Relaxed structures: CaY2Se4

One point defect at a time was put into CaY2Se4: Y-on-Ca antisite; Se vacancy (5-fold site); Ca interstitial. The perfect cell has 28 atoms. Its lattice was held, and the atoms relaxed.

CaY2Se4 (P2/m), relaxed in r2SCAN:
{"group": "P2/m", "cell": {"a": 7.045, "b": 4.135, "c": 7.185, "beta": 107.93}, "sites": [["Ca", "1a", 0, 0, 0], ["Se", "2m", 0.24, 0, 0.7316], ["Se", "2n", 0.2579, 0.5, 0.2579], ["Y", "1f", 0, 0.5, 0.5], ["Y", "1g", 0.5, 0, 0.5]]}

A neutral Y-on-Ca antisite in CaY2Se4 (P2/m), 28-atom cell, relaxed in r2SCAN:
{"group": "C2/m", "cell": {"a": 14.09, "b": 16.539, "c": 8.372, "beta": 125.26}, "sites": [["Ca", "2b", 0, 0.5, 0], ["Ca", "4g", 0, 0.2507, 0], ["Se", "4i", 0.2459, 0, 0.7294], ["Se", "4i", 0.2492, 0, 0.2584], ["Se", "8j", 0.0005, 0.3752, 0.2602], ["Se", "8j", 0.0012, 0.1231, 0.7501], ["Se", "8j", 0.2453, 0.2489, 0.7316], ["Y", "2a", 0, 0, 0], ["Y", "2c", 0, 0, 0.5], ["Y", "2d", 0, 0.5, 0.5], ["Y", "4h", 0, 0.248, 0.5], ["Y", "8j", 0.2499, 0.3745, 0.5008]]}

A neutral Y-on-Ca antisite in CaY2Se4 (P2/m), 28-atom cell, relaxed in PBEsol:
{"group": "C2/m", "cell": {"a": 13.904, "b": 16.318, "c": 8.262, "beta": 125.17}, "sites": [["Ca", "2b", 0, 0.5, 0], ["Ca", "4g", 0, 0.2506, 0], ["Se", "4i", 0.246, 0, 0.7321], ["Se", "4i", 0.2493, 0, 0.2556], ["Se", "8j", 0.0008, 0.3751, 0.7416], ["Se", "8j", 0.0027, 0.1232, 0.7517], ["Se", "8j", 0.2456, 0.2488, 0.7345], ["Y", "2a", 0, 0, 0], ["Y", "2c", 0, 0, 0.5], ["Y", "2d", 0, 0.5, 0.5], ["Y", "4h", 0, 0.2479, 0.5], ["Y", "8j", 0.2499, 0.3745, 0.501]]}

A neutral Se vacancy (5-fold site) in CaY2Se4 (P2/m), 28-atom cell, spin-polarized, relaxed in r2SCAN:
27
Lattice="-4.8259 0 -6.841 7.0449 8.2694 0.0075 7.0449 -8.2694 0.0075" pbc="T T T"
Ca 2.222 -4.133 -6.832
Ca -4.823 -0.002 -6.84
Se 3.462 -2.082 -5.066
Se 3.46 2.067 -5.071
Se 3.462 6.217 -5.066
Se 6.945 -4.152 -4.997
Se -0.099 0.017 -5.004
Se 6.999 0.008 -4.996
Se 6.999 4.126 -4.996
Y 4.616 -4.16 -3.393
Y 1.104 -2.062 -3.421
Y 8.148 -2.072 -3.414
Y 4.641 0 -3.419
Y 11.66 0.025 -3.385
Y 1.104 2.067 -3.416
Y 8.205 2.067 -3.417
Y 4.641 4.135 -3.419
Se 2.277 -4.122 -1.828
Se 5.794 -2.081 -1.76
Se 2.289 0.006 -1.831
Se 9.321 -0.012 -1.821
Se 5.833 2.067 -1.782
Se 2.289 4.129 -1.831
Se 5.794 6.216 -1.76
Se 5.811 -6.202 -1.735
Ca 7.033 -0.002 0.007
Ca 7.033 4.136 0.007

A neutral Se vacancy (5-fold site) in CaY2Se4 (P2/m), 28-atom cell, spin-polarized, relaxed in PBEsol:
27
Lattice="-4.7567 0 -6.7547 6.9518 8.159 0.0018 6.9518 -8.159 0.0018" pbc="T T T"
Ca 2.188 0.003 -6.745
Ca 2.188 4.076 -6.745
Se 6.842 -4.09 -4.963
Se 3.438 -2.053 -5.029
Se -0.11 0.01 -4.965
Se 6.904 0.018 -4.964
Se 3.423 2.04 -5.033
Se 6.904 4.062 -4.964
Se 3.438 6.133 -5.029
Y 1.1 -2.041 -3.388
Y 8.052 -2.038 -3.387
Y 4.574 0.009 -3.385
Y 1.086 2.04 -3.381
Y 8.047 2.04 -3.355
Y 4.574 4.07 -3.385
Y 4.586 -4.052 -3.334
Y 4.586 8.131 -3.334
Se 2.265 -4.078 -1.8
Se 2.266 0.007 -1.795
Se 9.217 -0.001 -1.798
Se 2.266 4.073 -1.795
Se 5.713 -6.119 -1.715
Se 5.717 -2.04 -1.725
Se 5.733 2.04 -1.737
Se 5.717 6.119 -1.725
Ca 6.956 -4.063 -0.008
Ca 6.956 8.143 -0.008

A neutral Ca interstitial in CaY2Se4 (P2/m), 28-atom cell, spin-polarized, relaxed in r2SCAN:
{"group": "C2/m", "cell": {"a": 14.09, "b": 16.539, "c": 8.372, "beta": 125.26}, "sites": [["Ca", "2a", 0, 0, 0], ["Ca", "8j", 0.2449, 0.3734, 0.001], ["Se", "4i", 0.2492, 0, 0.7418], ["Se", "4i", 0.2494, 0.5, 0.7456], ["Se", "8j", 0.0023, 0.1236, 0.2601], ["Se", "8j", 0.004, 0.3748, 0.2676], ["Se", "8j", 0.2491, 0.2509, 0.7426], ["Y", "2c", 0, 0, 0.5], ["Y", "2d", 0, 0.5, 0.5], ["Y", "4h", 0, 0.2515, 0.5], ["Y", "8j", 0.2467, 0.3735, 0.4934]]}

A neutral Ca interstitial in CaY2Se4 (P2/m), 28-atom cell, spin-polarized, relaxed in PBEsol:
{"group": "C2/m", "cell": {"a": 13.904, "b": 16.318, "c": 8.262, "beta": 125.17}, "sites": [["Ca", "2a", 0, 0, 0], ["Ca", "8j", 0.2454, 0.3735, 0.001], ["Se", "4i", 0.2495, 0.5, 0.2564], ["Se", "4i", 0.2495, 0.5, 0.746], ["Se", "8j", 0.002, 0.1245, 0.2582], ["Se", "8j", 0.004, 0.375, 0.2646], ["Se", "8j", 0.2493, 0.249, 0.2555], ["Y", "2c", 0, 0, 0.5], ["Y", "2d", 0, 0.5, 0.5], ["Y", "4h", 0, 0.2518, 0.5], ["Y", "8j", 0.2472, 0.3737, 0.4941]]}
